Relaxed crystal structures

FeSeCl7 (P1), relaxed in r2SCAN+U+rVV10:
{"group": "P1", "cell": {"a": 6.281, "b": 8.143, "c": 9.666, "alpha": 85.2, "beta": 77.48, "gamma": 82.95}, "sites": [["Fe", "1a", 0, 0, 0], ["Fe", "1a", 0.2652, 0.4294, 0.4361], ["Se", "1a", 0.4577, 0.3916, 0.9554], ["Se", "1a", 0.6829, 0.8264, 0.4289], ["Cl", "1a", 0.0482, 0.6444, 0.5339], ["Cl", "1a", 0.1801, 0.3632, 0.2381], ["Cl", "1a", 0.1723, 0.5025, 0.8758], ["Cl", "1a", 0.222, 0.2193, 0.5894], ["Cl", "1a", 0.3467, 0.0579, 0.9491], ["Cl", "1a", 0.4285, 0.9244, 0.3152], ["Cl", "1a", 0.4841, 0.8082, 0.6411], ["Cl", "1a", 0.5687, 0.6193, 0.0018], ["Cl", "1a", 0.6104, 0.4901, 0.3883], ["Cl", "1a", 0.6817, 0.3559, 0.7534], ["Cl", "1a", 0.7822, 0.2159, 0.0941], ["Cl", "1a", 0.817, 0.0538, 0.4492], ["Cl", "1a", 0.9125, 0.9182, 0.8147], ["Cl", "1a", 0.9881, 0.7884, 0.1631]]}

LiFe3O2Cl6 (P-3m1), relaxed in r2SCAN+U+rVV10:
{"group": "P-3m1", "cell": {"a": 6.555, "c": 6.006}, "sites": [["Li", "1a", 0, 0, 0], ["Fe", "3e", 0.5, 0, 0], ["O", "2d", "1/3", "2/3", 0.8923], ["Cl", "6i", 0.1636, 0.8364, 0.2515]]}

Fe4SiCl12F4 (F-43m), relaxed in r2SCAN+U+rVV10:
{"group": "F-43m", "cell": {"a": 12.528}, "sites": [["Fe", "16e", 0.125, 0.125, 0.125], ["Cl", "24f", 0.1943, 0, 0], ["Cl", "24g", 0.0536, 0.25, 0.25], ["Si", "4b", 0.5, 0.5, 0.5], ["F", "16e", 0.5719, 0.5719, 0.5719]]}

K2Fe2Cl7 (Imma), relaxed in r2SCAN+U+rVV10:
{"group": "Imma", "cell": {"a": 9.278, "b": 12.753, "c": 9.451}, "sites": [["K", "4a", 0, 0, 0], ["K", "4d", 0.25, 0.25, 0.75], ["Fe", "4c", 0.25, 0.25, 0.25], ["Fe", "4b", 0, 0, 0.5], ["Cl", "4e", 0, 0.25, 0.1595], ["Cl", "8h", 0, 0.4075, 0.7166], ["Cl", "16j", 0.2051, 0.3801, 0.4233]]}

K4LiFe3Cl14 (C2/m), relaxed in r2SCAN+U+rVV10:
{"group": "I2/m", "cell": {"a": 9.486, "b": 9.237, "c": 12.793, "beta": 89.95}, "sites": [["K", "2a", 0, 0, 0], ["K", "2c", 0, 0, 0.5], ["K", "4f", 0.75, 0.25, 0.25], ["Fe", "4e", 0.25, 0.25, 0.25], ["Fe", "2b", 0.5, 0, 0.5], ["Li", "2d", 0.5, 0, 0], ["Cl", "4i", 0.1594, 0, 0.2355], ["Cl", "4i", 0.715, 0, 0.4143], ["Cl", "4i", 0.7212, 0, 0.0989], ["Cl", "8j", 0.4273, 0.1923, 0.3827], ["Cl", "8j", 0.4191, 0.2146, 0.1245]]}

Tl2Fe2Cl7 (Imma), relaxed in r2SCAN+U+rVV10:
{"group": "Imma", "cell": {"a": 9.07, "b": 12.872, "c": 9.723}, "sites": [["Tl", "4a", 0, 0, 0], ["Tl", "4d", 0.25, 0.25, 0.75], ["Fe", "4c", 0.25, 0.25, 0.25], ["Fe", "4b", 0, 0, 0.5], ["Cl", "4e", 0, 0.25, 0.1477], ["Cl", "8h", 0, 0.4145, 0.7142], ["Cl", "16j", 0.1928, 0.3835, 0.4273]]}

Rb2CuFeCl6 (Fm-3m), relaxed in HSE06+D3:
{"group": "Fm-3m", "cell": {"a": 9.769}, "sites": [["Fe", "4a", 0, 0, 0], ["Cu", "4b", 0.5, 0.5, 0.5], ["Rb", "8c", 0.25, 0.25, 0.25], ["Cl", "24e", 0.244, 0, 0]]}
